Relaxed structures: amorphous Si72La28 oxynitride with 35% N

A learned potential made each cell by melting and quenching, and DFT then relaxed it at 0 K.

A cell of the glass, with its volume free (La11N21O39Si27), relaxed in r2SCAN+rVV10:
98
Lattice="10.9411 0 0 0 10.9411 0 0 0 10.9411" pbc="T T T"
N 0.989 7.531 0.242
Si 6.003 10.712 0.218
N 6.939 9.34 0.309
O 4.391 10.403 0.34
Si 7.04 1.91 0.746
O 8.606 1.519 0.766
La 5.082 5.06 0.792
Si 1.493 0.19 0.906
O 10.783 0.351 0.918
N 0.682 3.566 1.021
Si 2.284 3.034 1.223
Si 6.918 7.807 1.188
O 6.52 3.295 1.266
O 6.254 0.685 1.638
N 2.278 1.421 1.744
Si 1.519 8.137 1.748
Si 9.635 0.969 1.899
O 1.775 9.796 1.861
O 9.565 4.927 1.952
N 5.638 7.178 1.999
O 3.02 7.56 2.008
Si 10.55 3.629 2.348
O 3.22 4.043 2.255
O 8.206 8.032 2.313
La 3.984 0.132 2.725
O 8.92 10.63 2.776
N 9.847 2.214 2.956
Si 4.317 7.408 2.962
O 0.624 7.927 3.099
Si 8.33 9.233 3.428
La 9.873 6.401 3.658
O 0.256 4.36 3.813
Si 3.682 4.432 3.771
O 4.402 8.812 3.881
N 4.045 6.071 3.988
O 5.019 3.572 4.142
La 7.516 1.435 4.243
O 6.939 9.557 4.211
N 5.288 0.874 4.309
O 9.34 8.656 4.554
O 2.598 3.956 4.842
La 0.551 9.749 5.048
Si 5.574 8.959 5.09
Si 1.053 4.085 5.237
O 8.359 5.846 5.338
N 2.671 0.578 5.62
Si 4.391 0.669 5.703
O 9.131 0.811 5.7
O 7.08 3.448 5.651
Si 4.55 6.334 5.664
N 5.885 7.447 5.738
O 0.712 2.632 5.844
Si 5.377 3.54 5.757
Si 8.02 4.625 6.322
N 0.775 5.391 6.347
N 5.082 10.07 6.276
O 4.816 2.146 6.502
N 4.912 4.904 6.522
O 0.852 8.153 6.537
Si 1.66 1.514 6.601
N 3.301 6.978 6.613
O 9.433 3.988 6.808
La 8.234 7.847 6.832
Si 1.715 6.799 6.964
O 0.451 0.444 7.112
Si 9.672 0.395 7.146
O 9.679 9.694 7.122
Si 10.496 5.038 7.538
O 6.92 0.238 7.7
O 7.349 5.265 7.705
Si 5.654 10.11 7.895
O 2.143 2.205 7.991
O 9.745 6.409 7.969
O 7.004 2.754 8.271
La 4.87 6.739 8.477
N 6.467 8.677 8.503
N 9.253 1.115 8.626
O 1.425 6.804 8.644
Si 7.571 1.278 8.757
N 4.43 10.897 8.759
La 4.288 2.402 8.932
O 0.068 4.366 8.913
La 0.301 9.137 8.926
Si 7.179 4.219 8.991
O 5.68 4.528 9.54
N 3.14 8.525 9.529
O 9.07 8.501 9.523
La 0.289 2.262 9.682
Si 7.48 8.409 9.877
Si 3.388 10.138 9.854
O 8.403 4.144 9.99
Si 2.291 7.186 10.087
N 6.581 1.127 10.205
N 1.853 10.9 10.202
O 3.407 6.03 10.32
La 9.778 5.895 10.559
N 7.319 6.887 10.733
O 3.196 3.158 10.812

A cell of the glass, with its volume free (La11N21O39Si27), relaxed in r2SCAN+rVV10:
98
Lattice="10.9651 0 0 0 10.9651 0 0 0 10.9651" pbc="T T T"
Si 5.249 9.899 0.148
N 1.16 3.486 0.285
Si 6.702 7.987 0.342
Si 6.407 4.869 0.412
O 10.914 10.323 0.433
La 3.807 7.03 0.457
O 5.156 0.53 0.621
Si 10.092 0.758 0.693
O 8.258 8.037 0.834
O 8.517 0.484 0.978
O 10.49 6.917 1.104
N 3.402 2.434 1.343
O 5.051 4.585 1.393
O 7.7 4.601 1.356
N 5.527 8.742 1.4
Si 2.169 3.51 1.645
Si 4.042 1.028 1.883
O 2.539 5.193 1.896
Si 9.259 7.459 2
O 10.753 1.363 2.093
O 3.175 10.654 2.151
O 2.326 7.753 2.572
O 9.251 3.438 2.695
La 7.339 1.576 2.776
Si 4.928 4.576 3.045
Si 8.089 4.651 2.995
O 8.583 6.255 2.955
Si 10.652 2.681 3.067
N 1.221 3.385 3.086
N 9.671 8.59 3.144
O 5.105 1.054 3.156
Si 2.666 6.308 3.157
La 1.212 9.982 3.228
O 6.467 4.126 3.419
N 4.411 6.208 3.419
La 5.122 9.608 3.618
O 3.765 3.707 3.927
Si 9.162 9.837 4.075
N 7.662 10.543 4.159
Si 2.147 3.954 4.416
O 10.364 2.137 4.551
N 1.936 5.673 4.595
O 1.789 0.884 4.736
O 8.409 4.591 4.761
O 6.146 7.822 4.764
O 2.97 9.603 4.834
Si 4.951 6.751 4.966
N 10.395 10.254 5.077
N 7.344 2.029 5.329
La 8.348 6.983 5.403
Si 0.676 1.761 5.5
O 5.527 5.41 5.676
Si 7.362 0.374 5.774
N 1.568 3.214 5.837
Si 8.145 3.386 5.942
O 5.815 10.665 5.949
N 3.706 7.377 5.958
Si 2.23 6.425 6.137
Si 2.708 8.803 6.216
La 3.901 1.028 6.289
N 1.352 7.819 6.666
Si 10.082 10.781 6.682
O 0.111 1.162 6.878
O 9.415 3.259 6.915
O 9.758 7.248 6.979
O 7.242 4.246 7.131
N 8.391 10.834 7.053
Si 6.181 5.459 7.181
Si 2.001 3.642 7.426
N 2.474 5.297 7.373
O 6.766 6.94 7.375
O 3.111 9.84 7.396
O 3.322 2.75 7.744
Si 10.888 8.121 7.718
N 10.785 9.807 7.857
La 5.402 9.175 8.024
O 5.064 5.003 8.235
O 4.956 0.599 8.404
Si 3.651 5.704 8.547
N 0.939 3.579 8.785
O 3.76 7.229 8.99
La 8.887 3.571 9.087
N 10.728 7.988 9.451
La 1.671 9.949 9.596
La 8.999 9.854 9.624
O 2.035 1.223 9.814
La 4.501 2.306 9.794
O 3.224 4.766 9.879
Si 0.82 2.274 9.998
O 9.704 5.437 9.971
Si 1.559 4.592 10.058
N 6.58 9.314 10.123
N 10.228 1.663 10.217
O 6.503 3.692 10.248
O 1.268 6.134 10.388
Si 10.642 6.642 10.445
O 3.853 9.464 10.384
N 6.142 6.464 10.907

A cell of the glass, with its volume free (La10N22O40Si29), relaxed in r2SCAN+rVV10:
101
Lattice="11.1349 0 0 0 11.1349 0 0 0 11.1349" pbc="T T T"
Si 7.533 4.935 0.139
N 8.097 6.532 0.206
Si 0.415 1.739 0.28
Si 9.313 2.575 0.404
Si 1.464 7.508 0.603
N 1.899 9.145 0.615
O 3.982 4.513 0.938
O 0.972 0.403 1.029
O 11.038 7.39 1.147
N 10.81 2.999 1.174
O 9.212 10.119 1.258
N 8.118 1.826 1.406
O 2.458 6.585 1.531
O 6.966 4.327 1.579
O 6.736 10.765 1.73
Si 1.91 10.333 1.763
Si 8.296 0.118 1.946
Si 3.068 5.194 2.066
La 8.999 7.645 2.192
Si 7.258 2.963 2.369
N 3.234 0.085 2.453
O 1.943 4.257 2.749
O 5.933 2.203 2.861
O 5.808 7.609 2.995
O 1.313 9.637 3.134
La 5.207 9.807 3.114
La 10.686 3.597 3.426
O 4.061 5.514 3.383
O 8.819 0.46 3.468
Si 2.699 1.213 3.569
O 9.779 5.938 3.626
O 8.075 3.534 3.696
Si 5.204 6.527 3.997
N 1.152 1.578 4.079
O 8.616 9.032 4.067
Si 5.387 1.854 4.375
N 3.746 2.138 4.434
O 6.387 5.569 4.595
O 0.366 7.746 4.602
Si 0.972 9.243 4.648
Si 9.126 10.445 4.6
O 5.735 0.294 4.743
Si 7.241 4.229 4.959
Si 10.641 6.39 4.953
La 2.553 4.167 5.105
O 0.469 5.067 5.103
O 4.317 7.37 5.132
N 10.833 10.416 5.058
Si 0.35 0.88 5.387
N 6.174 2.978 5.418
O 10.484 2.211 5.755
N 2.319 9.301 5.814
O 8.46 10.884 6.009
O 8.315 4.519 6.099
N 9.797 6.721 6.348
Si 3.486 8.076 6.379
O 1.136 0.488 6.779
Si 5.455 3.16 6.941
O 4.173 4.249 6.854
O 7.221 8.569 7.029
O 1.35 3.233 7.141
La 6.457 10.966 7.069
Si 10.886 3.038 7.158
Si 9.087 5.495 7.181
La 9.62 8.9 7.187
Si 1.782 10.179 7.346
N 2.779 6.81 7.418
N 4.698 8.891 7.385
O 4.968 1.737 7.469
O 10.302 4.483 7.703
O 6.566 3.741 7.934
N 5.5 6.235 7.854
Si 6.052 7.869 7.904
Si 3.899 5.596 7.994
N 0.953 8.935 8.187
O 10.22 2.126 8.279
N 2.956 10.842 8.346
N 8.129 5.919 8.55
La 2.846 2.09 8.612
O 10.001 10.703 8.637
Si 6.581 5.177 8.683
Si 1.981 7.711 8.844
Si 4.042 9.685 8.847
O 7.799 0.99 9.013
Si 9.429 0.984 9.092
N 3.464 4.713 9.331
O 6.647 7.972 9.452
O 9.326 8.19 9.499
O 3.358 8.383 9.544
O 5.317 10.439 9.515
Si 8.083 7.219 9.803
N 1.226 6.879 10.12
La 0.01 4.806 10.241
N 6.112 4.852 10.291
O 1.357 2.499 10.353
O 4.572 2.553 10.459
Si 4.508 4.216 10.549
La 10.846 9.637 10.581
La 6.166 1.002 10.723
N 10.017 1.228 10.687
N 8.795 3.925 10.736

A cell of the glass, with its volume free (La11N21O39Si27), relaxed in r2SCAN+rVV10:
98
Lattice="10.9868 0 0 0 10.9868 0 0 0 10.9868" pbc="T T T"
O 8.651 2.799 0.026
La 1.963 6.26 0.077
O 4.117 7.894 0.068
O 8.677 9.052 0.112
O 2.214 1.871 0.581
O 4.271 10.502 0.595
O 0.126 3.814 0.679
Si 8.1 7.78 0.917
O 2.112 8.956 1.217
Si 3.774 9.084 1.185
Si 8.209 2.202 1.43
Si 4.975 2.903 1.362
O 4.531 4.447 1.408
N 8.53 0.428 1.48
O 9.382 6.987 1.617
O 0.066 10.643 1.715
N 6.533 2.412 1.805
O 7.045 8.45 1.986
Si 2.355 1.738 2.138
La 6.027 10.911 2.107
Si 10.858 3.629 2.28
O 2.763 6.186 2.399
Si 1.382 9.888 2.366
O 2.433 0.147 2.596
Si 4.227 5.546 2.559
Si 9.657 10.759 2.586
N 3.954 2.228 2.685
N 9.22 2.945 2.708
N 5.678 6.275 2.688
N 4.518 8.94 2.707
N 1.118 2.587 3.027
N 10.887 5.128 3.031
Si 5.796 7.875 2.989
Si 9.778 6.348 3.102
O 9.476 9.301 3.3
La 6.871 4.209 3.609
O 8.283 6.173 3.762
N 1.202 9.127 3.826
O 9.712 0.664 3.935
O 4.084 4.623 3.955
Si 9.274 2.191 4.331
Si 3.912 3.019 4.262
O 10.505 7.202 4.302
Si 10.657 8.832 4.399
O 5.889 0.027 4.545
O 6.396 7.982 4.542
La 1.643 5.691 4.663
Si 1.133 2.178 4.758
La 3.238 10.302 4.92
O 1.381 0.645 5.044
N 7.762 2.223 5.07
Si 7.33 6.682 5.064
N 10.571 2.751 5.334
N 5.065 2.47 5.424
N 2.578 3.032 5.377
Si 6.377 1.281 5.466
N 6.65 5.292 5.611
O 10.2 9.198 5.924
O 8.199 7.503 6.109
O 3.755 8.554 6.385
Si 3.781 2.413 6.705
N 1.604 6.943 6.734
O 0.405 4.642 6.943
N 3.391 0.814 7.035
O 6.621 0.755 7.011
Si 9.291 8.294 7.022
Si 10.715 3.075 7.083
La 6.216 9.02 7.055
O 1.637 9.791 7.234
La 6.963 3.824 7.318
Si 2.423 8.303 7.3
La 9.13 0.47 7.444
Si 1.858 0.435 7.698
N 0.606 1.664 7.68
Si 0.484 6.139 7.696
O 10.13 7.081 7.685
N 8.38 9.373 7.879
N 9.33 3.139 8.05
N 4.424 3.173 8.083
O 7.829 5.653 8.579
N 5.589 7.196 8.776
O 2.805 7.891 8.889
O 4.751 9.559 8.857
O 2.091 0.308 9.322
O 0.536 5.791 9.301
La 4.509 0.682 9.438
Si 4.365 8.099 9.412
Si 6.62 6.173 9.521
Si 4.445 3.94 9.583
O 9.478 0.251 9.831
O 5.902 4.691 9.79
La 9.426 4.674 9.936
O 3.214 4.867 9.984
La 0.382 1.622 10.247
O 6.8 0.006 10.557
O 4.686 2.688 10.743
Si 8.341 10.651 10.815
O 7.434 6.639 10.928

A cell of the glass, with its volume free (La11N21O41Si28), relaxed in r2SCAN+rVV10:
101
Lattice="11.1272 0 0 0 11.1272 0 0 0 11.1272" pbc="T T T"
Si 10.729 7.509 0.002
N 4.209 8.006 0.007
Si 10.814 10.502 0.156
O 5.004 10.849 0.207
Si 3.88 9.635 0.282
O 1.547 4.3 0.647
N 0.189 8.976 0.613
La 7.684 2.836 0.758
O 5.191 2.39 0.868
O 8.503 5.037 0.892
O 4.635 5.403 1.031
La 1.404 2.039 1.158
O 10.536 0.523 1.278
Si 4.559 6.974 1.279
O 10.535 6.565 1.398
O 3.083 9.812 1.713
O 6.106 7.48 1.793
Si 9.385 5.596 2.103
O 3.54 7.276 2.518
N 8.539 1.479 2.698
Si 10.041 0.698 2.905
O 2.939 1.975 3.022
O 7.239 3.798 2.985
O 8.52 6.65 2.999
Si 3.399 8.841 3.009
La 0.219 8.389 3.095
Si 6.305 8.259 3.211
N 10.118 4.53 3.263
N 0.292 1.593 3.399
O 4.962 9.202 3.419
O 7.468 9.368 3.394
La 4.764 3.672 3.499
N 10.034 10.245 3.513
Si 7.55 2.353 3.747
Si 1.706 2.037 4.088
N 6.001 1.943 4.234
Si 0.446 4.818 4.197
N 2.28 8.916 4.189
O 1.684 3.757 4.261
O 0.671 6.38 4.349
N 6.461 7.203 4.54
Si 8.814 9.633 4.463
Si 8.176 6.848 4.595
Si 9.31 4.16 4.777
La 5.873 10.982 4.961
O 8.629 2.719 5.067
N 9.227 8.081 5.132
N 8.349 5.373 5.456
O 8.171 10.722 5.463
O 2.169 1.508 5.611
O 10.772 4.304 5.614
O 4.05 4.648 5.616
Si 2.841 8.826 5.776
Si 5.76 7.421 6.086
N 3.702 10.257 6.088
N 4.012 7.43 6.202
O 10.792 10.934 6.522
Si 3.486 5.772 6.6
O 6.266 8.904 6.621
Si 2.925 0.44 6.7
O 1.834 5.704 6.726
La 10.832 6.873 6.733
N 1.531 8.651 6.897
O 6.641 0.948 7.046
O 6.531 6.336 7.036
La 8.995 1.1 7.097
Si 7.668 5.14 7.071
La 1.497 3.395 7.156
O 4.036 1.443 7.395
O 6.841 3.739 7.395
Si 0.624 10.02 7.405
O 10.566 2.942 7.9
N 1.807 0.127 8.009
Si 5.447 0.911 8.085
N 8.977 5.265 8.152
O 3.931 5.664 8.205
Si 6.446 9.254 8.215
O 10.69 9.161 8.398
O 8.026 9.594 8.458
O 5.381 10.455 8.558
La 3.445 7.87 8.823
Si 9.569 3.819 8.902
Si 6.851 3.231 9.002
O 5.937 8.003 9.052
O 1.779 4.339 9.229
N 5.711 1.881 9.448
N 8.406 2.654 9.354
Si 9.34 9.181 9.364
Si 2.229 0.272 9.665
N 6.362 4.461 10.026
O 2.877 9.939 10.119
O 10.49 4.198 10.24
N 9.318 7.736 10.203
La 4.065 4.154 10.257
O 0.728 6.534 10.319
O 9.515 10.518 10.287
N 3.139 1.499 10.391
Si 0.836 4.87 10.434
O 0.812 0.308 10.482
La 7.234 6.493 10.482
Si 4.781 1.3 10.866

A cell of the glass, with its volume free (La11N21O39Si27), relaxed in r2SCAN+rVV10:
98
Lattice="11.036 0 0 0 11.036 0 0 0 11.036" pbc="T T T"
Si 6.111 9.702 0.048
O 4.7 1.47 0.328
Si 4.45 3.139 0.36
N 4.533 6.712 0.46
O 9.298 2.45 0.673
N 6.046 3.668 0.653
O 2.425 0.441 0.81
La 9.837 6.112 0.816
O 7.203 6.19 0.801
Si 3.734 8.136 0.818
N 4.531 9.693 0.788
La 0.97 2.847 1.014
Si 4.037 0.273 1.203
O 7.142 10.071 1.243
O 0.882 9.166 1.34
Si 8.81 10.01 1.284
Si 6.718 4.858 1.645
O 3.463 3.414 1.664
O 9.265 8.49 1.809
O 8.251 4.294 2.075
N 0.812 4.846 2.089
Si 8.827 2.711 2.204
O 2.864 7.868 2.237
O 9.26 10.962 2.498
O 4.561 0.673 2.717
Si 1.644 8.962 2.767
O 5.73 5.127 2.879
La 3.188 5.53 2.895
O 7.615 2.007 3.002
O 10.255 2.542 3.073
N 9.906 6.457 3.219
Si 9.916 8.112 3.318
N 2.574 10.18 3.415
Si 0.158 5.449 3.537
La 5.548 2.953 3.72
N 0.375 8.723 3.846
Si 3.97 10.79 3.992
O 1.418 6.143 4.319
La 8.039 0.154 4.433
O 8.839 8.761 4.423
Si 10.682 2.79 4.678
O 10.725 4.399 4.782
O 1.205 2.2 4.914
N 5.386 10.235 4.893
N 3.508 3.789 4.956
N 3.551 0.984 5.242
La 1.132 10.468 5.408
Si 2.706 2.478 5.618
O 5.909 4.859 5.557
O 3.669 6.347 5.568
N 9.615 1.962 5.665
N 6.269 1.75 5.769
Si 4.345 4.9 5.918
Si 5.069 0.572 5.953
O 2.568 8.735 6.049
Si 8.902 8.565 6.086
La 0.65 6.972 6.317
O 9.073 7.003 6.488
Si 5.937 9.385 6.531
Si 3.635 7.649 6.645
O 10.334 9.239 6.608
N 7.621 9.469 6.626
N 5.265 7.918 6.919
Si 9.141 2.506 7.178
O 7.739 3.58 7.247
Si 6.793 2.117 7.327
La 7.011 6.084 7.253
O 0.855 0.596 7.429
N 2.749 2.594 7.391
N 5.22 10.739 7.38
O 4.341 4.65 7.564
O 2.707 7.025 7.844
N 8.184 1.364 8.059
O 0.446 5.498 8.072
O 10.264 3.161 8.164
Si 1.971 1.378 8.271
Si 4.062 3.265 8.422
N 5.465 2.174 8.479
La 9.836 10.581 8.675
Si 4.942 0.465 8.859
Si 10.568 4.558 8.992
N 3.238 0.442 9.123
O 6.288 5.791 9.428
O 9.112 5.057 9.538
La 2.399 5.869 9.71
O 1.204 1.613 9.775
N 0.885 10.035 9.866
O 6.008 10.815 9.898
La 7.72 3.195 10.05
N 3.613 3.643 9.994
Si 1.972 0.169 10.271
O 0.42 4.361 10.349
O 6.484 8.275 10.407
O 0.178 7.365 10.459
Si 6.041 6.714 10.723
O 2.566 8.158 10.7
Si 0.994 8.7 10.825
O 9.22 10.219 10.788
